Relaxed crystal structures

SrAg2Bi2 (P4/nmm), relaxed in PBEsol:
{"group": "P4/nmm", "origin": 2, "cell": {"a": 4.732, "c": 12.25}, "sites": [["Sr", "2c", 0.25, 0.25, 0.2343], ["Ag", "2a", 0.75, 0.25, 0], ["Ag", "2c", 0.25, 0.25, 0.6422], ["Bi", "2b", 0.75, 0.25, 0.5], ["Bi", "2c", 0.25, 0.25, 0.8657]]}

Li2SrAg2 (P4/mmm), relaxed in r2SCAN:
{"group": "P4/mmm", "cell": {"a": 4.364, "c": 6.123}, "sites": [["Li", "2e", 0, 0.5, 0.5], ["Sr", "1a", 0, 0, 0], ["Ag", "2h", 0.5, 0.5, 0.2316]]}

Li2SrAg2 (I4/mmm), relaxed in r2SCAN:
{"group": "I4/mmm", "cell": {"a": 4.315, "c": 12.624}, "sites": [["Sr", "2a", 0, 0, 0], ["Li", "4d", 0, 0.5, 0.25], ["Ag", "4e", 0, 0, 0.3899]]}

Li2SrAg2 (P4/mmm), relaxed in PBEsol:
{"group": "P4/mmm", "cell": {"a": 4.315, "c": 6.034}, "sites": [["Li", "2e", 0, 0.5, 0.5], ["Sr", "1a", 0, 0, 0], ["Ag", "2h", 0.5, 0.5, 0.232]]}

LiMg2Ag2 (Cmcm), relaxed in r2SCAN:
{"group": "Cmcm", "cell": {"a": 4.633, "b": 16.471, "c": 4.669}, "sites": [["Li", "4c", 0, 0.0409, 0.25], ["Mg", "4c", 0, 0.6464, 0.25], ["Mg", "4c", 0, 0.8482, 0.25], ["Ag", "4c", 0, 0.2491, 0.25], ["Ag", "4c", 0, 0.4512, 0.25]]}

CaAg2Ge2 (I4/mmm), relaxed in PBEsol:
{"group": "I4/mmm", "cell": {"a": 4.294, "c": 10.762}, "sites": [["Ca", "2a", 0, 0, 0], ["Ag", "4d", 0, 0.5, 0.25], ["Ge", "4e", 0, 0, 0.3884]]}

NaLi2Ag2 (P4/mmm), relaxed in r2SCAN:
{"group": "P4/mmm", "cell": {"a": 4.401, "c": 5.554}, "sites": [["Li", "2e", 0, 0.5, 0.5], ["Na", "1a", 0, 0, 0], ["Ag", "2h", 0.5, 0.5, 0.24]]}
